Relaxed structures from a DFT study of AlI3 adsorbed on Al/Ir-terminated IrAl(110) precovered with 7.8 Cl per nm²

They can include metastable forms and reference structures, such as a clean host or a free molecule. Learned potentials proposed many of the starting structures, and made any amorphous part.

A slab (Al32Cl8Ir32), relaxed in rev-vdW-DF2 with the first 32 atoms held:
72
Lattice="10.4141 0 0 -3.4714 9.8185 0 0 0 22.5" pbc="T T F"
Ir 0.868 1.227 6
Al 3.471 1.227 6
Ir 6.075 1.227 6
Al 8.678 1.227 6
Al 0 3.682 6
Ir 2.603 3.682 6
Al 5.207 3.682 6
Ir 7.81 3.682 6
Ir -0.868 6.136 6
Al 1.736 6.136 6
Ir 4.339 6.136 6
Al 6.943 6.136 6
Al -1.736 8.591 6
Ir 0.868 8.591 6
Al 3.471 8.591 6
Ir 6.075 8.591 6
Al 0 0 8.126
Ir 2.603 0 8.126
Al 5.207 0 8.126
Ir 7.81 0 8.126
Ir -0.868 2.455 8.126
Al 1.736 2.455 8.126
Ir 4.339 2.455 8.126
Al 6.943 2.455 8.126
Al -1.736 4.909 8.126
Ir 0.868 4.909 8.126
Al 3.471 4.909 8.126
Ir 6.075 4.909 8.126
Ir -2.603 7.364 8.126
Al 0 7.364 8.126
Ir 2.603 7.364 8.126
Al 5.207 7.364 8.126
Ir 0.856 1.235 10.226
Al 3.471 1.227 10.237
Ir 6.086 1.22 10.226
Al 8.678 1.228 10.237
Al 0 3.682 10.237
Ir 2.614 3.674 10.225
Al 5.207 3.682 10.237
Ir 7.799 3.69 10.226
Ir -0.857 6.129 10.226
Al 1.735 6.137 10.237
Ir 4.327 6.145 10.225
Al 6.942 6.137 10.237
Al -1.736 8.592 10.237
Ir 0.856 8.599 10.226
Al 3.471 8.591 10.237
Ir 6.086 8.584 10.226
Ir 7.713 0.068 12.228
Ir -0.774 2.388 12.228
Ir 4.242 2.523 12.228
Ir 6.168 4.842 12.228
Ir 0.771 4.977 12.228
Ir 2.697 7.296 12.228
Ir 7.714 7.432 12.228
Ir -0.773 9.751 12.229
Al 5.206 0 12.636
Al 10.412 0.001 12.643
Al 1.734 2.456 12.634
Al 6.941 2.455 12.639
Al -1.737 4.911 12.636
Al 3.471 4.91 12.638
Al 0 7.365 12.639
Al 5.206 7.364 12.633
Cl 1.704 0.629 14.435
Cl 5.23 1.82 14.435
Cl 8.646 3.082 14.435
Cl 1.76 4.274 14.434
Cl 5.176 5.538 14.435
Cl -1.712 6.726 14.434
Cl 1.705 7.991 14.435
Cl 5.233 9.187 14.435

A slab (Al32Cl8Ir32), relaxed in rev-vdW-DF2 with the first 32 atoms held:
72
Lattice="10.4141 0 0 -3.4714 9.8185 0 0 0 22.5" pbc="T T F"
Ir 0.868 1.227 6
Al 3.471 1.227 6
Ir 6.075 1.227 6
Al 8.678 1.227 6
Al 0 3.682 6
Ir 2.603 3.682 6
Al 5.207 3.682 6
Ir 7.81 3.682 6
Ir -0.868 6.136 6
Al 1.736 6.136 6
Ir 4.339 6.136 6
Al 6.943 6.136 6
Al -1.736 8.591 6
Ir 0.868 8.591 6
Al 3.471 8.591 6
Ir 6.075 8.591 6
Al 0 0 8.126
Ir 2.603 0 8.126
Al 5.207 0 8.126
Ir 7.81 0 8.126
Ir -0.868 2.455 8.126
Al 1.736 2.455 8.126
Ir 4.339 2.455 8.126
Al 6.943 2.455 8.126
Al -1.736 4.909 8.126
Ir 0.868 4.909 8.126
Al 3.471 4.909 8.126
Ir 6.075 4.909 8.126
Ir -2.603 7.364 8.126
Al 0 7.364 8.126
Ir 2.603 7.364 8.126
Al 5.207 7.364 8.126
Ir 0.891 1.211 10.238
Ir 6.066 1.221 10.217
Al 8.67 1.228 10.227
Al -0.004 3.69 10.227
Ir 2.599 3.679 10.23
Al 5.211 3.669 10.242
Ir 7.812 3.681 10.204
Ir -0.865 6.147 10.217
Ir 4.359 6.122 10.194
Al 6.956 6.136 10.242
Ir 0.882 8.582 10.245
Ir 6.076 8.597 10.23
Al 3.477 1.224 10.259
Al 1.749 6.13 10.251
Al -1.731 8.586 10.259
Al 3.482 8.58 10.251
Ir 9.43 2.537 12.186
Ir 0.952 4.821 12.233
Ir 6.026 4.944 12.231
Ir 4.451 9.768 12.232
Ir 4.489 2.372 12.255
Ir -2.474 7.248 12.255
Ir 2.78 7.239 12.256
Ir -0.837 9.796 12.296
Al 1.757 2.41 12.54
Al 0.06 7.324 12.509
Al -3.422 9.812 12.542
Al 1.793 9.776 12.511
Al 3.495 4.834 12.597
Al 5.285 7.365 12.594
Al 6.975 2.439 12.782
Al -1.71 4.883 12.791
Cl 0.082 1.782 14.304
Cl 1.692 8.008 14.301
Cl 3.535 3.292 14.418
Cl 6.754 7.85 14.415
Cl 7.194 0.807 14.487
Cl 6.914 4.32 14.489
Cl -0.094 5.217 14.491
Cl -0.829 9.791 14.681

A slab (Al32Cl8Ir32), relaxed in rev-vdW-DF2 with the first 32 atoms held:
72
Lattice="10.4141 0 0 -3.4714 9.8185 0 0 0 22.5" pbc="T T F"
Ir 0.868 1.227 6
Al 3.471 1.227 6
Ir 6.075 1.227 6
Al 8.678 1.227 6
Al 0 3.682 6
Ir 2.603 3.682 6
Al 5.207 3.682 6
Ir 7.81 3.682 6
Ir -0.868 6.136 6
Al 1.736 6.136 6
Ir 4.339 6.136 6
Al 6.943 6.136 6
Al -1.736 8.591 6
Ir 0.868 8.591 6
Al 3.471 8.591 6
Ir 6.075 8.591 6
Al 0 0 8.126
Ir 2.603 0 8.126
Al 5.207 0 8.126
Ir 7.81 0 8.126
Ir -0.868 2.455 8.126
Al 1.736 2.455 8.126
Ir 4.339 2.455 8.126
Al 6.943 2.455 8.126
Al -1.736 4.909 8.126
Ir 0.868 4.909 8.126
Al 3.471 4.909 8.126
Ir 6.075 4.909 8.126
Ir -2.603 7.364 8.126
Al 0 7.364 8.126
Ir 2.603 7.364 8.126
Al 5.207 7.364 8.126
Ir 0.88 1.219 10.225
Al 3.472 1.227 10.237
Ir 6.064 1.235 10.225
Al 8.679 1.227 10.237
Al 0 3.682 10.236
Ir 2.593 3.69 10.226
Al 5.207 3.682 10.237
Ir 7.823 3.674 10.226
Ir -0.879 6.144 10.225
Al 1.736 6.137 10.237
Ir 4.35 6.129 10.226
Al 6.943 6.136 10.237
Al -1.735 8.591 10.237
Ir 0.879 8.583 10.225
Al 3.471 8.591 10.237
Ir 6.064 8.599 10.226
Ir 2.508 0.068 12.228
Ir 4.436 2.387 12.228
Ir 9.451 2.522 12.227
Ir 0.964 4.842 12.228
Ir 5.978 4.977 12.228
Ir -2.507 7.296 12.228
Ir 2.507 7.433 12.228
Ir 4.436 9.751 12.228
Al 0 -0.001 12.647
Al 5.207 0.001 12.638
Al 1.736 2.455 12.626
Al 6.944 2.455 12.636
Al -1.736 4.909 12.633
Al 3.472 4.91 12.649
Al 0 7.364 12.642
Al 5.207 7.364 12.631
Cl 6.915 0.631 14.435
Cl 0.023 1.819 14.435
Cl 3.452 3.096 14.436
Cl 6.971 4.276 14.434
Cl -0.02 5.549 14.435
Cl 3.496 6.731 14.436
Cl 6.921 8.001 14.436
Cl 0.024 9.187 14.436

A slab (Al33Cl8I3Ir32), relaxed in rev-vdW-DF2 with the first 32 atoms held:
76
Lattice="10.4141 0 0 -3.4714 9.8185 0 0 0 25" pbc="T T F"
Ir 0.868 1.227 6
Al 3.471 1.227 6
Ir 6.075 1.227 6
Al 8.678 1.227 6
Al 0 3.682 6
Ir 2.603 3.682 6
Al 5.207 3.682 6
Ir 7.81 3.682 6
Ir -0.868 6.136 6
Al 1.736 6.136 6
Ir 4.339 6.136 6
Al 6.943 6.136 6
Al -1.736 8.591 6
Ir 0.868 8.591 6
Al 3.471 8.591 6
Ir 6.075 8.591 6
Al 0 0 8.126
Ir 2.603 0 8.126
Al 5.207 0 8.126
Ir 7.81 0 8.126
Ir -0.868 2.455 8.126
Al 1.736 2.455 8.126
Ir 4.339 2.455 8.126
Al 6.943 2.455 8.126
Al -1.736 4.909 8.126
Ir 0.868 4.909 8.126
Al 3.471 4.909 8.126
Ir 6.075 4.909 8.126
Ir -2.603 7.364 8.126
Al 0 7.364 8.126
Ir 2.603 7.364 8.126
Al 5.207 7.364 8.126
Al 3.489 1.217 10.241
Ir 6.091 1.226 10.213
Al 0.001 3.678 10.25
Ir 2.599 3.669 10.201
Al 5.187 3.676 10.225
Ir 7.814 3.678 10.229
Ir -0.871 6.137 10.221
Al 1.754 6.122 10.235
Ir 4.349 6.136 10.188
Al 6.932 6.143 10.222
Al -1.733 8.57 10.246
Ir 6.05 8.619 10.231
Ir 0.91 1.187 10.277
Al 8.69 1.245 10.281
Ir 0.875 8.586 10.25
Al 3.487 8.592 10.265
Ir 4.417 2.388 12.232
Ir 1.022 4.839 12.236
Ir 5.911 4.973 12.182
Ir -2.554 7.282 12.218
Ir 2.607 7.341 12.243
Ir -0.89 2.533 12.294
Ir -0.804 9.754 12.294
Al 1.776 2.479 12.45
Ir 4.37 9.817 12.363
Al 6.892 9.805 12.434
Al 5.301 0.016 12.458
Al 6.954 2.491 12.532
Al 8.65 4.912 12.527
Al -0.006 7.255 12.526
Al 5.224 7.371 12.629
Al 3.478 4.858 12.949
Cl 1.331 0.648 14.219
Cl 6.899 4.16 14.326
Cl 0.63 9.1 14.342
Cl -0.013 5.787 14.366
Cl 6.751 7.556 14.445
Cl 3.667 3.057 14.52
Cl 3.261 6.509 14.592
Cl -0.61 2.846 14.894
I 7.42 0.064 15.1
Al 8.948 1.666 16.549
I 0.271 0.319 17.736
I 7.409 3.045 17.946

A slab (Al33Cl8I3Ir32), relaxed in rev-vdW-DF2 with the first 32 atoms held:
76
Lattice="10.4141 0 0 -3.4714 9.8185 0 0 0 25" pbc="T T F"
Ir 0.868 1.227 6
Al 3.471 1.227 6
Ir 6.075 1.227 6
Al 8.678 1.227 6
Al 0 3.682 6
Ir 2.603 3.682 6
Al 5.207 3.682 6
Ir 7.81 3.682 6
Ir -0.868 6.136 6
Al 1.736 6.136 6
Ir 4.339 6.136 6
Al 6.943 6.136 6
Al -1.736 8.591 6
Ir 0.868 8.591 6
Al 3.471 8.591 6
Ir 6.075 8.591 6
Al 0 0 8.126
Ir 2.603 0 8.126
Al 5.207 0 8.126
Ir 7.81 0 8.126
Ir -0.868 2.455 8.126
Al 1.736 2.455 8.126
Ir 4.339 2.455 8.126
Al 6.943 2.455 8.126
Al -1.736 4.909 8.126
Ir 0.868 4.909 8.126
Al 3.471 4.909 8.126
Ir 6.075 4.909 8.126
Ir -2.603 7.364 8.126
Al 0 7.364 8.126
Ir 2.603 7.364 8.126
Al 5.207 7.364 8.126
Ir 0.875 1.222 10.224
Al 3.47 1.229 10.233
Ir 6.065 1.23 10.219
Al 8.674 1.232 10.24
Al -0.002 3.681 10.237
Ir 2.594 3.689 10.225
Al 5.212 3.678 10.24
Ir 7.816 3.678 10.228
Ir -0.876 6.146 10.225
Al 1.736 6.137 10.245
Ir 4.349 6.129 10.213
Al 6.945 6.136 10.237
Al -1.738 8.594 10.23
Ir 0.885 8.578 10.239
Al 3.468 8.589 10.248
Ir 6.059 8.604 10.222
Ir 2.505 0.071 12.214
Ir 4.453 2.373 12.221
Ir 9.445 2.525 12.23
Ir 0.965 4.827 12.23
Ir 5.979 4.978 12.236
Ir -2.501 7.303 12.216
Ir 4.438 9.761 12.238
Ir 2.566 7.381 12.27
Al 5.242 7.377 12.541
Al 3.472 4.864 12.571
Al 8.675 4.912 12.641
Al 0.015 7.355 12.597
Al 1.752 9.8 12.599
Al 0.01 0.013 12.667
Al 1.738 2.444 12.682
Al 6.946 2.451 12.735
Cl 0.037 1.857 14.447
Cl 3.45 3.093 14.409
Cl 6.925 4.265 14.444
Cl -0.097 5.529 14.4
Cl 6.91 8.041 14.402
Cl 0.094 9.158 14.372
Cl 6.987 0.674 14.45
Cl 3.353 6.819 14.661
Al 3.054 6.753 17.081
I 1.833 4.596 17.489
I 1.802 8.856 17.62
I 5.495 6.704 17.671

A slab (Al33Cl8I3Ir32), relaxed in rev-vdW-DF2 with the first 32 atoms held:
76
Lattice="10.4141 0 0 -3.4714 9.8185 0 0 0 25" pbc="T T F"
Ir 0.868 1.227 6
Al 3.471 1.227 6
Ir 6.075 1.227 6
Al 8.678 1.227 6
Al 0 3.682 6
Ir 2.603 3.682 6
Al 5.207 3.682 6
Ir 7.81 3.682 6
Ir -0.868 6.136 6
Al 1.736 6.136 6
Ir 4.339 6.136 6
Al 6.943 6.136 6
Al -1.736 8.591 6
Ir 0.868 8.591 6
Al 3.471 8.591 6
Ir 6.075 8.591 6
Al 0 0 8.126
Ir 2.603 0 8.126
Al 5.207 0 8.126
Ir 7.81 0 8.126
Ir -0.868 2.455 8.126
Al 1.736 2.455 8.126
Ir 4.339 2.455 8.126
Al 6.943 2.455 8.126
Al -1.736 4.909 8.126
Ir 0.868 4.909 8.126
Al 3.471 4.909 8.126
Ir 6.075 4.909 8.126
Ir -2.603 7.364 8.126
Al 0 7.364 8.126
Ir 2.603 7.364 8.126
Al 5.207 7.364 8.126
Ir 0.861 1.227 10.212
Al 3.473 1.224 10.218
Ir 6.114 1.199 10.242
Al 0.01 3.663 10.245
Ir 2.599 3.685 10.236
Al 5.211 3.682 10.218
Ir 7.808 3.681 10.214
Al 1.756 6.134 10.244
Ir 4.337 6.143 10.212
Al 6.955 6.141 10.245
Al -1.736 8.578 10.245
Ir 0.867 8.594 10.214
Ir 6.074 8.591 10.209
Al 8.679 1.228 10.259
Ir -0.826 6.106 10.284
Al 3.47 8.59 10.259
Ir -0.74 2.386 12.24
Ir 4.306 2.478 12.188
Ir 6.18 4.818 12.216
Ir 2.71 7.266 12.24
Ir -0.746 9.75 12.216
Ir 0.935 4.862 12.282
Ir 7.758 7.401 12.276
Ir 4.377 9.792 12.319
Al 0.053 0.003 12.481
Al 8.651 4.845 12.494
Al 5.222 7.313 12.483
Al 0.051 7.411 12.493
Al 6.975 2.409 12.624
Al 1.79 9.803 12.624
Al 1.776 2.352 12.661
Al 3.581 4.905 12.661
Cl -0.352 5.77 14.206
Cl 1.803 0.656 14.409
Cl 5.216 1.832 14.433
Cl 8.551 3.054 14.39
Cl 2.174 3.988 14.449
Cl 5.19 5.449 14.409
Cl 1.705 8.1 14.39
Cl 7.739 7.416 14.96
I 4.633 9.609 15.103
Al 6.466 8.317 16.527
I 0.745 0.219 17.867
I 5.248 6.595 17.869

A slab (Al33Cl8I3Ir32), relaxed in rev-vdW-DF2 with the first 32 atoms held:
76
Lattice="10.4141 0 0 -3.4714 9.8185 0 0 0 25" pbc="T T F"
Ir 0.868 1.227 6
Al 3.471 1.227 6
Ir 6.075 1.227 6
Al 8.678 1.227 6
Al 0 3.682 6
Ir 2.603 3.682 6
Al 5.207 3.682 6
Ir 7.81 3.682 6
Ir -0.868 6.136 6
Al 1.736 6.136 6
Ir 4.339 6.136 6
Al 6.943 6.136 6
Al -1.736 8.591 6
Ir 0.868 8.591 6
Al 3.471 8.591 6
Ir 6.075 8.591 6
Al 0 0 8.126
Ir 2.603 0 8.126
Al 5.207 0 8.126
Ir 7.81 0 8.126
Ir -0.868 2.455 8.126
Al 1.736 2.455 8.126
Ir 4.339 2.455 8.126
Al 6.943 2.455 8.126
Al -1.736 4.909 8.126
Ir 0.868 4.909 8.126
Al 3.471 4.909 8.126
Ir 6.075 4.909 8.126
Ir -2.603 7.364 8.126
Al 0 7.364 8.126
Ir 2.603 7.364 8.126
Al 5.207 7.364 8.126
Ir 0.858 1.237 10.241
Al 3.478 1.239 10.237
Ir 6.06 1.235 10.197
Al 5.213 3.703 10.225
Ir 7.848 3.664 10.224
Ir -0.855 6.113 10.212
Ir 4.343 6.129 10.219
Al 6.965 6.151 10.225
Al -1.706 8.588 10.238
Ir 0.872 8.585 10.19
Al 3.456 8.579 10.23
Ir 6.071 8.595 10.231
Al 8.674 1.216 10.251
Al 0 3.68 10.306
Ir 2.578 3.698 10.251
Al 1.709 6.127 10.277
Ir 4.469 2.454 12.21
Ir 6.055 5.021 12.19
Ir -2.436 7.31 12.207
Ir 2.501 7.402 12.231
Ir 4.374 9.713 12.225
Ir -0.733 9.779 12.21
Al 6.962 2.447 12.382
Ir 9.515 2.383 12.35
Ir 0.854 4.904 12.383
Al 1.729 2.435 12.488
Al -3.451 9.768 12.478
Al 5.213 0.006 12.584
Al -1.716 4.88 12.586
Al 3.511 4.939 12.593
Al 5.228 7.36 12.687
Al 0.024 7.423 13.06
Cl 2.017 0.996 14.32
Cl 6.916 8.167 14.338
Cl 6.513 0.292 14.437
Cl 3.976 3.491 14.392
Cl 7.18 4.731 14.401
Cl 3.666 6.877 14.416
Cl 1.119 4.894 14.856
I 9.259 1.991 15.068
Cl 0 7.863 15.185
Al 0.147 3.764 16.52
I 1.95 2.624 17.812
I -1.519 5.132 17.759

A slab (Al32Cl8Ir32), relaxed in rev-vdW-DF2 with the first 32 atoms held:
72
Lattice="10.4141 0 0 -3.4714 9.8185 0 0 0 25" pbc="T T F"
Ir 0.868 1.227 6
Al 3.471 1.227 6
Ir 6.075 1.227 6
Al 8.678 1.227 6
Al 0 3.682 6
Ir 2.603 3.682 6
Al 5.207 3.682 6
Ir 7.81 3.682 6
Ir -0.868 6.136 6
Al 1.736 6.136 6
Ir 4.339 6.136 6
Al 6.943 6.136 6
Al -1.736 8.591 6
Ir 0.868 8.591 6
Al 3.471 8.591 6
Ir 6.075 8.591 6
Al 0 0 8.126
Ir 2.603 0 8.126
Al 5.207 0 8.126
Ir 7.81 0 8.126
Ir -0.868 2.455 8.126
Al 1.736 2.455 8.126
Ir 4.339 2.455 8.126
Al 6.943 2.455 8.126
Al -1.736 4.909 8.126
Ir 0.868 4.909 8.126
Al 3.471 4.909 8.126
Ir 6.075 4.909 8.126
Ir -2.603 7.364 8.126
Al 0 7.364 8.126
Ir 2.603 7.364 8.126
Al 5.207 7.364 8.126
Ir 0.883 1.206 10.226
Al 3.482 1.207 10.242
Ir 6.087 1.228 10.228
Al -0.001 3.682 10.205
Ir 2.606 3.685 10.215
Al 5.205 3.677 10.219
Ir 7.815 3.672 10.234
Ir -0.885 6.136 10.203
Ir 4.343 6.137 10.22
Ir 0.883 8.582 10.197
Ir 6.078 8.595 10.23
Al 8.683 1.218 10.271
Al 1.72 6.138 10.254
Al 6.933 6.148 10.251
Al -1.717 8.571 10.261
Al 3.477 8.589 10.258
Ir 4.46 2.371 12.201
Ir -0.749 2.455 12.226
Ir 0.915 4.819 12.22
Ir 5.967 4.936 12.201
Ir 2.504 7.403 12.242
Ir -0.714 9.694 12.246
Ir -2.489 7.268 12.261
Ir 4.46 9.696 12.282
Al 1.837 2.379 12.465
Al 7.027 2.411 12.536
Al 8.665 4.903 12.454
Al -3.431 9.796 12.529
Al 3.46 4.922 12.621
Al 1.8 9.815 12.645
Al 5.229 7.309 12.811
Al 0.025 7.305 13.02
Cl 1.523 0.573 14.328
Cl 3.408 3.223 14.347
Cl -0.44 3.997 14.29
Cl 6.751 3.918 14.359
Cl 3.479 6.715 14.446
Cl 6.776 0.355 14.471
Cl 6.83 7.558 14.496
Cl 0.039 7.291 15.186
